Relaxed structures from a DFT study of MoCl5 adsorbed on α-cristobalite SiO2(101) with 4.9 single silanols per nm²

They can include metastable forms and reference structures, such as a clean host or a free molecule. Learned potentials proposed many of the starting structures, and made any amorphous part.

A slab (Cl5H16MoO64Si32, net moment 1 μB), relaxed in r2SCAN+rVV10 with the first 40 atoms held:
118
Lattice="12.8567 0 0 -2.0524 12.6918 0 0 0 29" pbc="T T F"
H 7.08 2.814 5
H 3.353 5.987 5
H -0.375 9.16 5
H 8.755 12.333 5
H 1.73 0.184 5.474
H 10.859 3.357 5.474
H 7.132 6.53 5.474
H 3.405 9.703 5.474
O 5.86 1.102 6.332
O 2.133 4.275 6.332
O 11.262 7.448 6.332
O 7.535 10.621 6.332
Si 6.589 2.542 6.355
Si 2.862 5.715 6.355
Si -0.866 8.888 6.355
Si 8.264 12.061 6.355
Si 2.254 0.294 6.843
O 9.267 0.518 6.773
Si 11.383 3.467 6.843
O 5.539 3.691 6.773
Si 7.656 6.64 6.843
O 1.812 6.864 6.773
Si 3.929 9.813 6.843
O 10.941 10.037 6.773
O 0 2.816 6.898
O 9.129 5.989 6.898
O 5.402 9.162 6.898
O 1.675 12.335 6.898
Si 5.232 0.017 7.345
O 2.383 1.84 7.29
Si 1.505 3.19 7.345
O 11.512 5.013 7.29
Si 10.634 6.363 7.345
O 7.785 8.186 7.29
Si 6.907 9.536 7.345
O 4.058 11.358 7.29
O 7.806 2.577 7.414
O 4.078 5.75 7.414
O 0.351 8.923 7.414
O 9.48 12.096 7.414
Si 5.371 4.893 7.848
Si 1.65 8.066 7.847
Si 9.106 1.721 7.86
O 10.407 2.677 7.864
O 6.683 5.838 7.867
O 2.954 9.019 7.863
Si 10.781 11.237 7.853
O -0.775 12.193 7.863
O 5.269 0.665 8.82
O 1.505 3.837 8.824
O 10.703 6.965 8.836
O 6.936 10.148 8.839
O 5.109 4.331 9.338
O 1.439 7.491 9.337
O 10.601 10.649 9.348
O 8.923 1.194 9.38
O 1.788 11.666 10.216
Si 4.609 0.398 10.263
O 0.084 2.174 10.264
Si 0.861 3.595 10.283
O 9.193 5.359 10.293
Si 10.039 6.749 10.278
O 5.493 8.488 10.286
Si 6.296 9.893 10.296
O 9.022 7.978 10.529
O 3.578 1.587 10.611
O 5.289 11.106 10.639
O -0.154 4.796 10.652
Si 9.394 1.367 10.925
Si 5.62 4.495 10.86
Si 1.955 7.69 10.857
Si -1.754 10.87 10.875
O 7.1 3.853 10.96
O 3.416 7.03 11.033
O -0.28 10.261 11.109
O 10.872 0.778 11.151
O 2.112 9.255 11.235
O -1.663 12.435 11.236
Si 8.596 4.282 11.33
O 5.787 6.043 11.297
O 5.775 0.412 11.385
Si 12.428 1.127 11.396
O 9.459 2.933 11.368
O 2.046 3.598 11.38
O 11.153 6.725 11.441
Si 4.942 7.423 11.378
O 7.47 9.889 11.413
Si 1.271 10.627 11.355
Si 8.821 9.055 11.719
Si 3.338 2.711 11.756
O 4.62 3.698 11.841
Si -0.335 5.919 11.817
O 0.901 6.958 11.826
O 10.065 10.078 11.84
Si 5.035 12.241 11.766
O 8.361 0.54 11.851
O 8.661 5.031 12.83
H 8.659 6.009 12.836
O 5.121 8.115 12.838
O 1.486 11.314 12.817
O -0.223 1.751 12.874
O 8.64 8.127 13.047
H 0.681 1.887 13.187
O 2.985 1.994 13.171
H 2.384 11.268 13.172
O 4.669 11.535 13.187
H 3.318 1.103 13.32
O -0.4 5.294 13.295
H 5.072 10.681 13.376
H 11.841 4.588 13.523
H 5.504 7.566 13.533
H 8.996 8.371 13.904
Cl 7.092 2.755 14.015
Cl 10.215 3.043 14.624
Cl 6.483 5.78 14.909
Mo 8.363 4.377 14.992
Cl 9.746 6.184 15.333
Cl 8.113 3.864 17.137

A slab (Cl5H16MoO64Si32, net moment 1 μB), relaxed in r2SCAN+rVV10 with the first 40 atoms held:
118
Lattice="12.8567 0 0 -2.0524 12.6918 0 0 0 29" pbc="T T F"
H 7.08 2.814 5
H 3.353 5.987 5
H -0.375 9.16 5
H 8.755 12.333 5
H 1.73 0.184 5.474
H 10.859 3.357 5.474
H 7.132 6.53 5.474
H 3.405 9.703 5.474
O 5.86 1.102 6.332
O 2.133 4.275 6.332
O 11.262 7.448 6.332
O 7.535 10.621 6.332
Si 6.589 2.542 6.355
Si 2.862 5.715 6.355
Si -0.866 8.888 6.355
Si 8.264 12.061 6.355
Si 2.254 0.294 6.843
O 9.267 0.518 6.773
Si 11.383 3.467 6.843
O 5.539 3.691 6.773
Si 7.656 6.64 6.843
O 1.812 6.864 6.773
Si 3.929 9.813 6.843
O 10.941 10.037 6.773
O 0 2.816 6.898
O 9.129 5.989 6.898
O 5.402 9.162 6.898
O 1.675 12.335 6.898
Si 5.232 0.017 7.345
O 2.383 1.84 7.29
Si 1.505 3.19 7.345
O 11.512 5.013 7.29
Si 10.634 6.363 7.345
O 7.785 8.186 7.29
Si 6.907 9.536 7.345
O 4.058 11.358 7.29
O 7.806 2.577 7.414
O 4.078 5.75 7.414
O 0.351 8.923 7.414
O 9.48 12.096 7.414
Si 5.378 4.889 7.849
Si 9.106 1.718 7.853
O 10.406 2.676 7.863
O 6.676 5.852 7.865
Si 1.653 8.066 7.851
O 2.955 9.021 7.864
Si 10.779 11.237 7.853
O -0.776 12.192 7.863
O 5.261 0.681 8.812
O 1.505 3.832 8.827
O 10.657 7.011 8.821
O 6.891 10.185 8.823
O 8.925 1.138 9.349
O 5.193 4.284 9.335
O 10.581 10.651 9.347
O 1.495 7.484 9.351
Si 4.571 0.451 10.246
O 9.177 5.381 10.244
O 1.726 11.733 10.203
O 0.059 2.218 10.303
Si 0.855 3.627 10.289
Si 9.978 6.787 10.263
Si 6.26 10 10.289
O 5.501 8.565 10.351
O 3.547 1.655 10.571
O -0.134 4.859 10.631
O 8.971 8.012 10.581
O 5.24 11.194 10.643
Si 9.408 1.373 10.88
Si 5.678 4.489 10.866
Si 1.949 7.75 10.883
Si 11.077 10.879 10.874
O 10.867 0.743 11.14
O 7.155 3.904 11.117
O -0.306 10.269 11.103
O 9.548 2.946 11.215
O 5.784 6.071 11.192
O 3.416 7.134 11.185
O 2.088 9.325 11.192
O -1.661 12.448 11.215
Si 1.232 10.684 11.34
O 5.724 0.475 11.379
Si 12.412 1.127 11.401
O 2.037 3.656 11.396
Si 8.696 4.306 11.366
O 11.129 6.805 11.398
Si 4.972 7.438 11.374
O 7.458 10.046 11.371
Si 3.337 2.759 11.742
Si 8.748 9.137 11.726
O 8.335 0.632 11.839
O 4.639 3.716 11.825
Si -0.378 5.993 11.766
O 0.88 7.008 11.835
O 10.044 10.092 11.847
Si 5.002 12.339 11.777
O 8.908 4.964 12.839
O 1.445 11.371 12.8
O -0.235 1.722 12.894
O 5.317 8.003 12.909
H 6.27 8.204 13.041
O 2.976 2.029 13.149
O 8.286 8.419 13.116
H 0.674 1.746 13.22
H 9.792 4.882 13.22
O -0.71 5.339 13.214
H 2.323 11.272 13.195
O 4.619 11.696 13.212
H 3.385 1.176 13.334
H 8.695 7.591 13.389
H -0.039 4.811 13.654
H 5.214 11.143 13.732
Cl 3.387 5.733 14.19
Cl 2.831 8.855 14.35
Cl 6.5 6.306 15.01
Mo 4.578 7.536 15.019
Cl 5.753 9.508 15.505
Cl 4.035 7.153 17.145

A slab (Cl5H16MoO64Si32, net moment 1 μB), relaxed in r2SCAN+rVV10 with the first 40 atoms held:
118
Lattice="12.8567 0 0 -2.0524 12.6918 0 0 0 29" pbc="T T F"
H 7.08 2.814 5
H 3.353 5.987 5
H -0.375 9.16 5
H 8.755 12.333 5
H 1.73 0.184 5.474
H 10.859 3.357 5.474
H 7.132 6.53 5.474
H 3.405 9.703 5.474
O 5.86 1.102 6.332
O 2.133 4.275 6.332
O 11.262 7.448 6.332
O 7.535 10.621 6.332
Si 6.589 2.542 6.355
Si 2.862 5.715 6.355
Si -0.866 8.888 6.355
Si 8.264 12.061 6.355
Si 2.254 0.294 6.843
O 9.267 0.518 6.773
Si 11.383 3.467 6.843
O 5.539 3.691 6.773
Si 7.656 6.64 6.843
O 1.812 6.864 6.773
Si 3.929 9.813 6.843
O 10.941 10.037 6.773
O 0 2.816 6.898
O 9.129 5.989 6.898
O 5.402 9.162 6.898
O 1.675 12.335 6.898
Si 5.232 0.017 7.345
O 2.383 1.84 7.29
Si 1.505 3.19 7.345
O 11.512 5.013 7.29
Si 10.634 6.363 7.345
O 7.785 8.186 7.29
Si 6.907 9.536 7.345
O 4.058 11.358 7.29
O 7.806 2.577 7.414
O 4.078 5.75 7.414
O 0.351 8.923 7.414
O 9.48 12.096 7.414
Si 9.109 1.721 7.849
O 10.408 2.676 7.864
Si 5.378 4.894 7.859
O 6.682 5.846 7.863
Si 1.647 8.066 7.853
O 2.955 9.017 7.865
Si 10.775 11.236 7.851
O -0.775 12.188 7.864
O 5.246 0.62 8.846
O 1.527 3.823 8.826
O 10.664 7.001 8.823
O 6.957 10.174 8.823
O 8.93 1.149 9.35
O 10.536 10.654 9.336
O 5.192 4.359 9.375
O 1.427 7.513 9.355
O 0.112 2.119 10.24
O 9.233 5.303 10.225
O 5.513 8.447 10.174
Si 6.291 9.866 10.25
Si 4.581 0.351 10.294
Si 0.872 3.549 10.271
Si 10.001 6.729 10.263
O 1.711 11.648 10.251
O -0.162 4.74 10.618
O 8.967 7.918 10.606
O 5.238 11.048 10.591
O 3.61 1.583 10.664
Si 9.417 1.345 10.882
Si 5.666 4.538 10.917
Si 1.915 7.687 10.889
Si 11.044 10.821 10.864
O -0.349 10.167 11.02
O 10.885 0.736 11.13
O 7.144 3.939 11.137
O 3.4 7.08 11.056
O 9.505 2.9 11.296
Si 4.93 7.476 11.341
O 2.029 9.238 11.336
O -1.664 12.379 11.262
O 5.756 0.299 11.415
Si 12.441 1.081 11.38
O 2.04 3.579 11.386
Si 8.695 4.293 11.381
O 5.76 6.094 11.363
O 11.163 6.749 11.388
O 7.42 9.889 11.401
Si 1.164 10.606 11.376
Si 5.071 12.201 11.703
O 8.354 0.53 11.794
Si 3.356 2.729 11.784
Si -0.384 5.875 11.755
O 0.896 6.86 11.835
Si 8.747 9.031 11.767
O 10.006 10.043 11.83
O 4.632 3.722 11.852
O 5.057 8.306 12.748
O -0.187 1.762 12.841
O 8.922 5.006 12.83
O 1.28 11.362 12.799
H 4.927 10.39 13.038
O 4.976 11.362 13.146
H 0.708 1.694 13.201
O 2.972 2.071 13.217
H 9.816 4.939 13.193
O -0.746 5.171 13.177
O 8.436 8.302 13.182
H 8.731 7.391 13.289
H 5.856 8.181 13.275
H -0.343 4.319 13.373
H 3.531 1.368 13.568
H 1.749 10.974 13.551
Cl 5.841 0.977 14.566
Cl 9.028 0.275 14.97
Cl 6.183 9.904 15.413
Cl 3.054 10.544 15.355
Mo 5.001 11.872 15.352
Cl 4.871 12.384 17.505

A slab (Cl5H16MoO64Si32, net moment 1 μB), relaxed in r2SCAN+rVV10 with the first 40 atoms held:
118
Lattice="12.8567 0 0 -2.0524 12.6918 0 0 0 29" pbc="T T F"
H 7.08 2.814 5
H 3.353 5.987 5
H -0.375 9.16 5
H 8.755 12.333 5
H 1.73 0.184 5.474
H 10.859 3.357 5.474
H 7.132 6.53 5.474
H 3.405 9.703 5.474
O 5.86 1.102 6.332
O 2.133 4.275 6.332
O 11.262 7.448 6.332
O 7.535 10.621 6.332
Si 6.589 2.542 6.355
Si 2.862 5.715 6.355
Si -0.866 8.888 6.355
Si 8.264 12.061 6.355
Si 2.254 0.294 6.843
O 9.267 0.518 6.773
Si 11.383 3.467 6.843
O 5.539 3.691 6.773
Si 7.656 6.64 6.843
O 1.812 6.864 6.773
Si 3.929 9.813 6.843
O 10.941 10.037 6.773
O 0 2.816 6.898
O 9.129 5.989 6.898
O 5.402 9.162 6.898
O 1.675 12.335 6.898
Si 5.232 0.017 7.345
O 2.383 1.84 7.29
Si 1.505 3.19 7.345
O 11.512 5.013 7.29
Si 10.634 6.363 7.345
O 7.785 8.186 7.29
Si 6.907 9.536 7.345
O 4.058 11.358 7.29
O 7.806 2.577 7.414
O 4.078 5.75 7.414
O 0.351 8.923 7.414
O 9.48 12.096 7.414
Si 9.108 1.72 7.85
O 10.408 2.676 7.864
Si 5.378 4.894 7.859
O 6.682 5.846 7.863
Si 1.647 8.066 7.854
O 2.955 9.016 7.865
Si 10.775 11.236 7.851
O -0.775 12.188 7.864
O 5.246 0.619 8.847
O 1.528 3.825 8.825
O 10.664 7 8.823
O 6.958 10.173 8.823
O 10.535 10.656 9.336
O 8.93 1.149 9.351
O 5.191 4.359 9.375
O 1.427 7.514 9.356
O 0.116 2.116 10.238
O 9.233 5.301 10.224
O 5.511 8.447 10.174
Si 6.291 9.865 10.25
Si 4.583 0.35 10.294
Si 0.872 3.549 10.269
Si 10.001 6.729 10.262
O 1.714 11.647 10.255
O -0.164 4.738 10.617
O 8.966 7.917 10.604
O 5.239 11.049 10.59
O 3.611 1.581 10.665
Si 9.418 1.345 10.883
Si 5.664 4.537 10.918
Si 1.913 7.686 10.89
Si 11.043 10.821 10.864
O -0.349 10.167 11.016
O 10.887 0.739 11.13
O 7.144 3.94 11.137
O 3.398 7.081 11.058
O 9.503 2.9 11.298
Si 4.929 7.476 11.342
O 2.026 9.236 11.34
O -1.664 12.379 11.265
O 5.76 0.302 11.415
Si 12.443 1.083 11.379
O 2.041 3.582 11.383
Si 8.694 4.294 11.381
O 5.758 6.094 11.364
O 11.162 6.748 11.388
O 7.42 9.887 11.401
Si 1.162 10.605 11.378
Si 5.072 12.2 11.704
O 8.356 0.527 11.797
Si 3.355 2.728 11.782
Si -0.386 5.872 11.754
O 0.895 6.857 11.835
Si 8.748 9.03 11.767
O 10.005 10.043 11.829
O 4.631 3.72 11.853
O 5.06 8.307 12.748
O -0.183 1.768 12.838
O 8.922 5.008 12.829
O 1.272 11.359 12.803
H 4.928 10.384 13.028
O 4.974 11.355 13.143
H 0.714 1.704 13.195
O 2.966 2.069 13.213
H 9.817 4.942 13.191
O -0.748 5.166 13.176
O 8.441 8.299 13.182
H 8.734 7.387 13.285
H 5.858 8.179 13.277
H -0.352 4.309 13.366
H 3.514 1.354 13.558
H 1.746 10.971 13.553
Cl 5.788 0.93 14.592
Cl 8.981 0.284 14.972
Cl 3.071 10.459 15.314
Cl 6.214 9.897 15.399
Mo 4.981 11.836 15.356
Cl 4.832 12.31 17.514

A slab (Cl5H16MoO64Si32, net moment 1 μB), relaxed in r2SCAN+rVV10 with the first 40 atoms held:
118
Lattice="12.8567 0 0 -2.0524 12.6918 0 0 0 29" pbc="T T F"
H 7.08 2.814 5
H 3.353 5.987 5
H -0.375 9.16 5
H 8.755 12.333 5
H 1.73 0.184 5.474
H 10.859 3.357 5.474
H 7.132 6.53 5.474
H 3.405 9.703 5.474
O 5.86 1.102 6.332
O 2.133 4.275 6.332
O 11.262 7.448 6.332
O 7.535 10.621 6.332
Si 6.589 2.542 6.355
Si 2.862 5.715 6.355
Si -0.866 8.888 6.355
Si 8.264 12.061 6.355
Si 2.254 0.294 6.843
O 9.267 0.518 6.773
Si 11.383 3.467 6.843
O 5.539 3.691 6.773
Si 7.656 6.64 6.843
O 1.812 6.864 6.773
Si 3.929 9.813 6.843
O 10.941 10.037 6.773
O 0 2.816 6.898
O 9.129 5.989 6.898
O 5.402 9.162 6.898
O 1.675 12.335 6.898
Si 5.232 0.017 7.345
O 2.383 1.84 7.29
Si 1.505 3.19 7.345
O 11.512 5.013 7.29
Si 10.634 6.363 7.345
O 7.785 8.186 7.29
Si 6.907 9.536 7.345
O 4.058 11.358 7.29
O 7.806 2.577 7.414
O 4.078 5.75 7.414
O 0.351 8.923 7.414
O 9.48 12.096 7.414
Si 9.107 1.721 7.852
O 10.409 2.676 7.862
Si 5.377 4.891 7.853
O 6.68 5.847 7.863
Si 1.649 8.065 7.855
O 2.953 9.018 7.865
Si 10.778 11.238 7.851
O -0.774 12.19 7.865
O 5.257 0.643 8.83
O 1.54 3.83 8.823
O 10.669 7.017 8.815
O 6.906 10.162 8.835
O 5.184 4.313 9.348
O 10.559 10.665 9.345
O 8.933 1.161 9.356
O 1.438 7.504 9.358
O 0.111 2.14 10.233
O 9.187 5.344 10.19
Si 9.976 6.757 10.24
Si 4.602 0.398 10.28
Si 0.874 3.568 10.262
O 5.441 8.535 10.289
Si 6.249 9.941 10.293
O 1.759 11.672 10.26
O 3.581 1.609 10.605
O -0.16 4.767 10.585
O 8.959 7.961 10.57
O 5.263 11.169 10.643
Si 9.413 1.387 10.888
Si 5.658 4.531 10.883
Si 1.906 7.687 10.899
Si 11.046 10.852 10.877
O 10.882 0.774 11.14
O 7.135 3.93 11.123
O 3.374 7.066 11.123
O -0.342 10.214 11.078
O 9.53 2.957 11.259
Si 8.678 4.323 11.349
O 5.763 6.098 11.25
O 2.011 9.245 11.32
O -1.673 12.41 11.277
O 5.755 0.419 11.409
Si 12.434 1.117 11.38
O 2.027 3.598 11.395
O 11.132 6.758 11.373
Si 4.913 7.465 11.393
O 7.422 9.921 11.408
Si 1.19 10.636 11.367
Si 3.351 2.735 11.749
Si -0.413 5.884 11.728
Si 8.743 9.057 11.746
O 8.36 0.627 11.839
O 4.617 3.736 11.834
O 0.854 6.886 11.843
O 10.009 10.064 11.837
Si 5.056 12.301 11.795
O -0.18 1.809 12.836
O 8.897 5.057 12.793
O 1.414 11.413 12.779
O 5.049 8.092 12.883
O -0.8 5.149 13.131
H 0.727 1.769 13.17
O 3.004 2.013 13.167
H 9.795 4.996 13.151
H 8.594 7.331 13.16
H 5.926 8.341 13.197
O 8.492 8.292 13.159
H 3.435 1.167 13.338
H -0.399 4.293 13.318
O 4.934 11.657 13.272
H 4.15 11.133 13.457
H 1.07 11.051 13.609
Cl -1.29 8.171 14.385
Cl 2.517 8.556 14.652
Mo 0.519 8.33 15.632
Cl 0.861 6.075 15.738
Cl 0.362 10.677 15.671
Cl 0.38 8.397 17.865
